Relaxed structures: Sc2AsTe

One point defect at a time was put into Sc2AsTe: Sc vacancy; As interstitial. The perfect cell has 32 atoms. Its lattice was held, and the atoms relaxed.

Sc2AsTe (P63/mmc), relaxed in r2SCAN:
{"group": "P6_3/mmc", "cell": {"a": 3.976, "c": 13.35}, "sites": [["As", "2a", 0, 0, 0], ["Sc", "4f", "1/3", "2/3", 0.6075], ["Te", "2c", "1/3", "2/3", 0.25]]}

Sc2AsTe (P63/mmc), relaxed in r2SCAN+D3(BJ)-ATM:
{"group": "P6_3/mmc", "cell": {"a": 3.956, "c": 13.29}, "sites": [["As", "2a", 0, 0, 0], ["Sc", "4f", "1/3", "2/3", 0.6076], ["Te", "2c", "1/3", "2/3", 0.25]]}

A neutral Sc vacancy in Sc2AsTe (P63/mmc), 32-atom cell, relaxed in r2SCAN:
{"group": "P3m1", "cell": {"a": 7.952, "c": 13.35}, "sites": [["As", "1b", "1/3", "2/3", 0.0027], ["As", "1b", "1/3", "2/3", 0.5005], ["As", "3d", 0.3338, 0.1669, 0.9986], ["As", "3d", 0.335, 0.1675, 0.5007], ["Sc", "1a", 0, 0, 0.8873], ["Sc", "1c", "2/3", "1/3", 0.1073], ["Sc", "1c", "2/3", "1/3", 0.3924], ["Sc", "3d", 0.0084, 0.5042, 0.8893], ["Sc", "3d", 0.1641, 0.3282, 0.3959], ["Sc", "3d", 0.1657, 0.3314, 0.1079], ["Sc", "3d", 0.5011, 0.0021, 0.6082], ["Te", "1a", 0, 0, 0.251], ["Te", "1c", "2/3", "1/3", 0.7505], ["Te", "3d", 0.0014, 0.5007, 0.2497], ["Te", "3d", 0.1654, 0.3308, 0.7499]]}

A neutral Sc vacancy in Sc2AsTe (P63/mmc), 32-atom cell, relaxed in PBEsol:
{"group": "P3m1", "cell": {"a": 7.841, "c": 13.213}, "sites": [["As", "1b", "1/3", "2/3", 0.0025], ["As", "1b", "1/3", "2/3", 0.5003], ["As", "3d", 0.3302, 0.1651, 0.5025], ["As", "3d", 0.3343, 0.1672, 0.9984], ["Sc", "1a", 0, 0, 0.8879], ["Sc", "1c", "2/3", "1/3", 0.1079], ["Sc", "1c", "2/3", "1/3", 0.3937], ["Sc", "3d", 0.0083, 0.5042, 0.8886], ["Sc", "3d", 0.1645, 0.3291, 0.3947], ["Sc", "3d", 0.1657, 0.3314, 0.1082], ["Sc", "3d", 0.501, 0.002, 0.6084], ["Te", "1a", 0, 0, 0.2508], ["Te", "1c", "2/3", "1/3", 0.7505], ["Te", "3d", 0.0008, 0.5004, 0.2501], ["Te", "3d", 0.1643, 0.3285, 0.7486]]}

A neutral As interstitial in Sc2AsTe (P63/mmc), 32-atom cell, relaxed in r2SCAN:
{"group": "P-6m2", "cell": {"a": 7.952, "c": 13.35}, "sites": [["As", "1a", 0, 0, 0], ["As", "2g", 0, 0, 0.2577], ["As", "6n", 0.5035, 0.007, 0.2521], ["Sc", "2h", "1/3", "2/3", 0.1602], ["Sc", "2i", "2/3", "1/3", 0.3596], ["Sc", "6n", 0.1664, 0.3329, 0.3587], ["Sc", "6n", 0.3236, 0.1618, 0.139], ["Te", "1d", "1/3", "2/3", 0.5], ["Te", "1e", "2/3", "1/3", 0], ["Te", "3j", 0.1952, 0.3903, 0], ["Te", "3k", 0.3334, 0.1667, 0.5]]}

A neutral As interstitial in Sc2AsTe (P63/mmc), 32-atom cell, relaxed in PBEsol:
{"group": "P-6m2", "cell": {"a": 7.841, "c": 13.213}, "sites": [["As", "1a", 0, 0, 0], ["As", "2g", 0, 0, 0.2572], ["As", "6n", 0.504, 0.008, 0.2524], ["Sc", "2h", "1/3", "2/3", 0.1619], ["Sc", "2i", "2/3", "1/3", 0.3611], ["Sc", "6n", 0.1666, 0.3332, 0.3589], ["Sc", "6n", 0.325, 0.1625, 0.1392], ["Te", "1d", "1/3", "2/3", 0.5], ["Te", "1e", "2/3", "1/3", 0], ["Te", "3j", 0.196, 0.392, 0], ["Te", "3k", 0.3325, 0.1662, 0.5]]}

A neutral As interstitial in Sc2AsTe (P63/mmc), 32-atom cell, relaxed in r2SCAN+D3(BJ)-ATM:
{"group": "P-6m2", "cell": {"a": 7.911, "c": 13.29}, "sites": [["As", "1e", "2/3", "1/3", 0], ["As", "2i", "2/3", "1/3", 0.2576], ["As", "6n", 0.1703, 0.3406, 0.2521], ["Sc", "2g", 0, 0, 0.1604], ["Sc", "2h", "1/3", "2/3", 0.3599], ["Sc", "6n", 0.3337, 0.1669, 0.3588], ["Sc", "6n", 0.5048, 0.0095, 0.1388], ["Te", "1b", 0, 0, 0.5], ["Te", "1c", "1/3", "2/3", 0], ["Te", "3j", 0.2761, 0.138, 0], ["Te", "3k", 0.5001, 0.0001, 0.5]]}
